Relaxed structures: amorphous Co67Ta17P10Si6

A learned potential made each cell by melting and quenching, and DFT then relaxed it at 0 K.

A cell of the glass, with its volume free (67 Co, 10 P, 6 Si and 17 Ta atoms), relaxed in r2SCAN:
100
Lattice="10.6209 0 0 0 10.6209 0 0 0 10.6209" pbc="T T T"
Co 4.009 3.19 0.027
Co 9.41 5.446 0.087
P 0.29 3.829 0.216
P 6.889 9.649 0.322
Co 3.082 6.846 0.416
Co 2.311 4.622 0.597
Co 8.8 0.215 0.655
Ta 5.156 5.568 0.72
Co 0.697 6.703 1.108
Co 6.136 3.202 1.282
Co 0.289 1.038 1.449
Co 6.606 0.924 1.575
Ta 8.933 2.788 1.603
Co 2.376 10.505 1.562
Co 4.222 1.602 1.696
Co 6.637 7.481 1.675
Co 7.625 5.343 1.878
P 9.254 6.802 1.93
Ta 4.822 9.512 1.883
Ta 10.456 9.196 1.986
Co 1.96 2.612 2.07
Co 2.355 8.158 2.12
Co 0.159 4.569 2.262
Co 3.966 4.035 2.398
Co 7.879 9.297 2.385
Si 2.296 5.69 2.642
Co 4.361 6.848 2.786
P 6.12 4.42 3.129
Co 9.019 0.518 3.168
Co 5.329 2.456 3.65
Co 0.164 6.757 3.552
Co 6.286 0.344 3.698
Co 3.864 0.641 3.747
Co 10.387 2.541 3.707
Co 7.795 2.417 3.767
Co 6.059 8.603 3.779
Ta 1.268 0.478 3.956
Co 8.867 4.73 3.984
P 1.348 8.489 4.046
Co 3.447 9.086 4.075
Co 6.43 6.207 4.191
Co 2.736 2.727 4.299
Ta 8.463 7.47 4.315
Ta 0.914 4.576 4.783
Co 2.502 6.763 4.766
Co 10.237 9.303 4.85
Ta 4.102 4.844 4.856
P 4.656 7.465 4.933
Co 7.841 9.793 4.98
Co 6.549 3.85 5.257
Si 9.59 0.917 5.429
Co 5.152 10.167 5.62
Co 7.157 1.381 5.73
Co 2.842 0.329 5.95
Co 0.96 2.244 5.861
Ta 4.663 2.096 6.036
Co 9.033 3.194 5.995
P 9.34 5.431 6.05
Co 0.217 6.999 6.095
Co 6.446 7.968 6.054
Ta 2.175 8.68 6.516
Co 4.199 6.791 6.841
Co 2.655 3.599 6.869
Ta 7.01 5.742 6.858
Si 2.184 5.863 6.922
Co 0.492 0.001 6.968
P 7.009 9.888 7.012
Ta 9.264 8.852 7.12
Co 4.909 4.359 7.193
Co 0.311 4.567 7.261
Co 6.844 3.019 7.415
Co 8.626 1.177 7.687
Si 2.176 1.493 7.811
Si 10.471 2.433 7.814
Co 5.979 0.872 7.904
Ta 4.778 9.229 8.042
Co 9.291 6.412 8.172
Co 7.091 7.884 8.368
Co 0.59 8.314 8.366
Co 8.619 4 8.511
Co 4.249 2.389 8.564
Co 2.419 10.061 8.646
Si 5.2 6.459 8.77
Co 2.947 7.566 8.814
Co 3.417 4.996 8.962
Co 1.611 3.347 9.139
Co 7.853 10.032 9.075
Co 5.878 4.157 9.313
Ta 0.924 6.012 9.348
Ta 10.509 10.604 9.442
Ta 7.161 1.787 9.854
Co 7.241 6.281 9.895
Co 9.771 2.209 9.954
Co 4.63 0.444 10.159
Ta 9.149 8.073 10.208
Co 5.328 8.176 10.283
Co 2.289 1.482 10.404
P 3.365 9.184 10.415
Co 1.274 8.682 10.548
P 7.612 4.225 10.583

A cell of the glass, with its volume free (67 Co, 10 P, 6 Si and 17 Ta atoms), relaxed in r2SCAN:
100
Lattice="10.607 0 0 0 10.607 0 0 0 10.607" pbc="T T T"
Co 2.242 4.401 0.016
Si 4.996 10.446 0.006
Ta 0.501 9.572 0.105
Co 3.39 8.631 0.248
Co 6.936 1.071 0.371
Co 4.447 2.262 0.438
Co 9.53 7.474 0.488
Ta 7.962 9.346 0.639
Ta 8.538 4.9 0.699
Co 4.34 4.689 1.128
Co 0.304 5.365 1.079
Co 9.454 0.731 1.159
Si 2.358 2.23 1.236
Co 2.65 6.397 1.298
Co 0.007 2.95 1.377
Co 7.178 6.971 1.408
Si 4.81 7.027 1.498
P 0.767 7.44 1.572
Co 8.24 2.724 1.845
Co 1.268 0.347 1.926
Co 5.449 9.289 1.931
P 6.084 2.216 2.098
Co 3.858 0.561 2.196
Co 2.029 4.296 2.36
Co 6.4 4.638 2.471
Ta 2.754 8.697 2.56
Co 9.296 6.513 2.738
Co 7.616 0.482 2.788
Ta 10.079 9.174 2.832
Co 4.164 3.057 2.863
Co 7.723 8.575 3.071
Co 10.149 4.071 3.303
Co 1.617 2.252 3.475
Co 1.106 6.319 3.463
P 7.131 6.61 3.607
Ta 9.855 1.3 3.716
Ta 3.76 5.6 3.74
Co 5.109 7.725 3.768
P 1.789 0.082 4.026
Co 5.615 1.375 4.116
Co 7.592 2.919 4.055
Si 6.23 9.858 4.105
P 1.518 4.127 4.515
Co 8.346 5.033 4.479
Co 3.994 9.942 4.473
P 5.368 3.607 4.675
Co 2.587 7.891 4.823
Co 9.304 7.545 4.879
Co 8.545 9.821 4.929
Ta 3.424 1.849 5.114
Co 6.01 5.653 5.194
Co 0.33 9.504 5.191
Co 10.375 5.347 5.384
Co 6.898 8.089 5.431
Co 7.625 1.154 5.493
Co 9.481 2.864 5.676
Co 2.272 5.707 5.765
P 0.723 7.403 5.847
Co 1.036 1.332 6.013
Ta 4.562 7.393 6.305
Co 7.344 3.957 6.383
Co 5.55 2.254 6.484
Ta 2.503 9.745 6.473
Ta 5.592 10.389 6.612
Co 9.676 0.367 6.672
Co 1.315 3.618 6.654
Ta 4.053 4.408 6.816
Ta 8.133 6.503 6.964
Co 8.086 9.338 7.246
Co 3.443 1.133 7.421
P 9.616 4.236 7.367
Co 2.367 7.41 7.536
Co 0.34 5.994 7.562
Ta 7.744 1.728 7.94
Co 6.226 8.126 7.899
Co 5.948 5.681 7.96
Ta 10.369 8.519 7.987
Co 10.387 2.212 8.057
Co 1.041 0.241 8.287
P 6.093 3.526 8.267
Co 2.241 5.071 8.39
Co 4.263 9.397 8.529
Co 5.214 1.481 8.935
Ta 2.379 2.58 8.892
Co 8.021 4.533 8.857
P 2.16 8.998 8.985
Co 6.807 10.122 9.034
Si 9.335 0.239 9.3
Si 9.698 6.22 9.307
Ta 3.976 6.618 9.325
Co 4.382 4.081 9.399
Co 0.084 4.154 9.453
Co 7.656 7.133 9.481
Co 1.288 7.01 9.86
Co 8.962 2.491 10.14
Co 2.804 0.396 10.236
Co 0.609 1.558 10.302
Co 5.761 8.229 10.291
Co 6.121 5.627 10.434
Co 6.568 3.331 10.552

A cell of the glass, with its volume free (67 Co, 10 P, 6 Si and 17 Ta atoms), relaxed in r2SCAN:
100
Lattice="10.6016 0 0 0 10.6016 0 0 0 10.6016" pbc="T T T"
Co 0.331 1.479 0.445
Co 5.767 3.672 0.516
Co 0.514 7.549 0.513
Ta 6.856 7.924 0.478
Co 3.718 2.238 0.736
Ta 7.919 2.436 0.947
Co 8.147 4.964 0.893
Si 1.664 3.626 1.015
Ta 4.529 10.373 0.977
Co 7.1 10.396 1.059
Co 10.553 5.345 1.219
Co 9.804 9.358 1.316
Co 2.31 5.812 1.504
Co 5.252 6.072 1.48
Co 8.978 7.103 1.61
Co 1.667 9.656 1.624
Co 10.153 3.146 1.908
Co 9.399 0.904 2.194
Ta 3.479 7.837 2.16
Co 5.663 1.851 2.352
Ta 3.912 4.111 2.512
Ta 2.08 1.339 2.592
Co 6.582 4.321 2.603
P 7.132 6.485 2.761
Ta 0.458 7.426 3.006
P 7.357 0.58 3.068
Co 8.336 9.165 3.094
Co 5.845 8.293 3.217
Co 3.72 10.051 3.24
Co 1.262 4.465 3.347
P 0.12 10.126 3.315
Ta 9.334 4.936 3.422
Co 8.09 2.695 3.612
Co 0.129 2.253 3.949
Co 5.098 5.932 4.047
Co 2.586 6.459 4.036
Co 4.075 1.724 4.122
Co 1.918 9.141 4.183
Si 5.718 3.291 4.425
Co 8.466 7.177 4.396
Co 8.996 0.519 4.529
Si 5.376 10.27 4.546
Co 7.26 4.993 4.827
P 2.112 2.302 4.986
Co 3.381 4.057 4.958
Co 10.097 8.825 5.005
Co 6.693 1.264 5.095
Co 0.245 6.28 5.081
Ta 4.157 8.036 5.225
Si 9.3 2.676 5.612
Ta 0.522 0.377 5.82
Co 0.715 3.904 5.814
Co 3.14 0.035 5.909
Co 6.576 6.985 5.887
Ta 7.813 9.412 5.908
Si 9.131 5.284 6.087
Si 2.427 5.7 6.146
Co 5.276 4.73 6.19
Co 4.612 2.376 6.446
Co 7.222 3.24 6.425
Ta 1.386 8.165 6.456
Co 5.353 10.538 6.829
Co 8.541 1.032 6.87
Co 9.291 7.393 6.949
Co 2.023 2.015 7.141
P 5.808 8.568 7.238
Co 0.427 5.797 7.512
Co 7.372 5.385 7.557
P 6.412 1.537 7.689
Co 9.378 3.769 7.712
Co 3.285 4.096 7.714
Co 9.814 9.584 7.711
Co 3.628 8.859 7.764
Ta 5.011 6.319 7.923
Co 1.722 10.243 7.983
P 0.912 3.749 8.078
Co 2.684 6.604 8.216
Ta 10.437 1.431 8.495
Co 5.665 3.572 8.526
Co 7.316 7.713 8.48
Ta 3.869 1.194 8.63
Co 7.521 10.211 8.627
Co 0.702 7.873 8.835
Co 8.014 2.153 8.99
P 7.762 4.175 9.442
Ta 9.266 6.211 9.435
Co 5.454 9.567 9.373
Co 2.029 2.717 9.555
Co 1.217 5.254 9.78
Co 6.299 5.74 9.886
Co 9.045 8.623 9.862
Co 2.89 9.276 9.989
Co 0.486 9.884 9.981
Co 10.002 3.566 10.139
Ta 3.797 4.715 10.132
Co 4.541 7.506 10.11
Co 5.95 1.452 10.189
Co 8.942 0.358 10.316
P 2.453 7.084 10.321
P 2.256 0.682 10.578

A cell of the glass, with its volume free (67 Co, 10 P, 6 Si and 17 Ta atoms), relaxed in r2SCAN:
100
Lattice="10.6131 0 0 0 10.6131 0 0 0 10.6131" pbc="T T T"
Co 9.769 10.087 0.328
Co 6.56 3.491 0.421
Si 1.249 6.891 0.426
Ta 8.245 1.518 0.492
Co 2.096 2.52 0.582
Co 10.002 3.46 0.9
Co 4.836 7.302 0.999
Ta 5.413 10.012 1.022
P 4.984 5.12 1.123
Ta 7.53 5.85 1.275
Co 9.483 7.865 1.336
Co 7.077 8.219 1.348
Co 1.159 8.99 1.259
Co 4.476 1.994 1.423
Co 2.96 10.598 1.369
Co 1.126 4.922 1.454
Ta 0.482 1.007 1.635
Co 8.054 10.138 1.998
Co 2.746 6.664 2.23
Si 8.139 3.605 2.345
Co 6.576 1.627 2.404
Ta 3.174 3.963 2.453
Co 9.692 5.499 2.496
Co 5.821 4.021 2.83
Co 3.623 8.685 2.845
Co 9.136 1.684 2.952
Co 0.646 3.206 2.975
Co 10.034 9.788 3.098
Co 4.713 0.291 3.159
Co 2.628 1.525 3.162
P 1.76 9.996 3.219
Ta 0.578 7.523 3.28
Ta 5.273 6.501 3.391
Co 6.102 9.073 3.472
Ta 8.222 7.783 3.606
Co 1.44 5.273 3.956
Co 7.563 5.374 4.064
Co 7.314 2.911 4.299
Ta 7.713 0.226 4.42
Ta 4.882 2.237 4.614
P 9.839 5.662 4.689
Ta 0.536 1.105 4.754
P 3.843 4.614 4.801
Si 2.81 7.186 4.77
Co 2.302 3.143 4.864
Co 3.302 10.067 4.861
Co 4.857 8.229 5.243
P 9.063 2.226 5.337
Co 0.047 3.764 5.388
Co 9.606 8.991 5.462
Co 1.258 9.386 5.519
Co 5.513 0.036 5.557
P 6.54 6.567 5.719
Co 5.869 4.216 5.764
Co 0.609 7.079 5.886
Co 7.158 8.787 5.891
Co 4.386 6.088 6.146
Co 2.769 1.246 6.2
Co 8.767 6.852 6.184
Co 6.987 1.942 6.418
Ta 8.207 4.342 6.414
Co 2.034 5.293 6.456
Co 9.022 0.341 6.676
Si 1.413 3.051 6.982
Co 2.81 7.883 7.036
P 4.553 9.444 7.033
Co 3.742 3.673 7.114
Co 0.721 0.637 7.419
Co 10.464 5.056 7.478
Co 9.808 2.661 7.566
Co 6.904 10.404 7.612
Ta 4.85 1.454 7.651
Co 0.702 8.909 7.742
Co 7.113 6.116 7.836
Co 8.699 8.755 7.833
Co 5.223 7.582 7.917
Co 2.768 10.161 7.974
Co 6.238 3.601 8.233
Si 3.638 5.834 8.304
P 9.532 6.748 8.353
Co 7.87 1.784 8.6
Co 1.411 6.649 8.612
Co 2.3 2.014 8.714
P 9.526 10.591 8.848
Co 5.076 9.829 9.086
Ta 8.438 4.268 9.397
Ta 1.141 4.193 9.505
Co 10.477 1.828 9.718
Co 5.736 5.72 9.739
Ta 4.195 3.444 9.81
Co 8.012 7.254 9.843
Co 10.482 8.239 9.773
Co 5.953 1.366 9.894
P 5.983 8.029 9.925
Co 7.475 9.885 9.897
Co 1.371 10.575 9.909
Si 3.632 0.744 10.017
Ta 3.13 8.483 10.121
Co 3.16 5.659 10.555
Co 9.926 5.822 10.579
